Relaxed surfaces of PtSe (R-3m)

Miller indices refer to the conventional cell with roughly a = 3.7 Å, c = 18.6 Å. A slab's termination, or an adsorbate's site, needn't be the most stable one. Unless it was free, the lattice is the bulk crystal's, which may come from another functional.

A (0001) slab (4 Pt and 4 Se atoms), relaxed in LDA:
8
Lattice="3.7102 0 0 -1.8551 3.2131 0 0 0 24.3518" pbc="T T F"
Se 0 0 7.128
Pt 0 2.142 8.228
Pt 1.855 1.071 9.805
Se 0 0 10.951
Se 0 2.142 13.401
Pt 1.855 1.071 14.546
Pt 0 0 16.124
Se 0 2.142 17.223
